Relaxed structures: NiPtBi2

In NiPtBi2, a fraction x of the Ni atoms was replaced by Pd. Every composition used one cell of 16 atoms with 4 of these sites, and the atoms and the lattice relaxed.

NiPtBi2 (P-3m1), relaxed in PBEsol (VASP):
{"group": "P-3m1", "cell": {"a": 4.261, "c": 5.279}, "sites": [["Bi", "2d", "1/3", "2/3", 0.2367], ["Ni", "1a", 0, 0, 0], ["Pt", "1b", 0, 0, 0.5]]}

Ni3PdPt4Bi8 (P-3m1), relaxed in PBEsol (VASP):
{"group": "P-3m1", "cell": {"a": 8.548, "c": 5.357}, "sites": [["Bi", "2d", "1/3", "2/3", 0.7659], ["Bi", "6i", 0.1698, 0.3396, 0.2426], ["Ni", "3e", 0, 0.5, 0], ["Pd", "1a", 0, 0, 0], ["Pt", "1b", 0, 0, 0.5], ["Pt", "3f", 0, 0.5, 0.5]]}

NiPdPt2Bi4 (P2/m), relaxed in r2SCAN (VASP):
{"group": "P2/m", "cell": {"a": 5.496, "b": 4.299, "c": 7.474, "beta": 90.29}, "sites": [["Bi", "2m", 0.2507, 0, 0.3268], ["Bi", "2n", 0.2395, 0.5, 0.8398], ["Ni", "1a", 0, 0, 0], ["Pd", "1f", 0, 0.5, 0.5], ["Pt", "1d", 0.5, 0, 0], ["Pt", "1h", 0.5, 0.5, 0.5]]}

NiPdPt2Bi4 (P2/m), relaxed in PBEsol (VASP):
{"group": "P2/m", "cell": {"a": 5.425, "b": 4.281, "c": 7.439, "beta": 90.25}, "sites": [["Bi", "2m", 0.2497, 0, 0.327], ["Bi", "2n", 0.2393, 0.5, 0.8395], ["Ni", "1a", 0, 0, 0], ["Pd", "1f", 0, 0.5, 0.5], ["Pt", "1d", 0.5, 0, 0], ["Pt", "1h", 0.5, 0.5, 0.5]]}

NiPd3Pt4Bi8 (P-3m1), relaxed in PBEsol (VASP):
{"group": "P-3m1", "cell": {"a": 8.606, "c": 5.485}, "sites": [["Bi", "2d", "1/3", "2/3", 0.2573], ["Bi", "6i", 0.1636, 0.3273, 0.7538], ["Ni", "1a", 0, 0, 0], ["Pd", "3e", 0, 0.5, 0], ["Pt", "1b", 0, 0, 0.5], ["Pt", "3f", 0, 0.5, 0.5]]}

PdPtBi2 (P-3m1), relaxed in r2SCAN (VASP):
{"group": "P-3m1", "cell": {"a": 4.333, "c": 5.629}, "sites": [["Bi", "2d", "1/3", "2/3", 0.2554], ["Pd", "1a", 0, 0, 0], ["Pt", "1b", 0, 0, 0.5]]}

PdPtBi2 (P-3m1), relaxed in PBEsol (VASP):
{"group": "P-3m1", "cell": {"a": 4.318, "c": 5.54}, "sites": [["Bi", "2d", "1/3", "2/3", 0.2536], ["Pd", "1a", 0, 0, 0], ["Pt", "1b", 0, 0, 0.5]]}
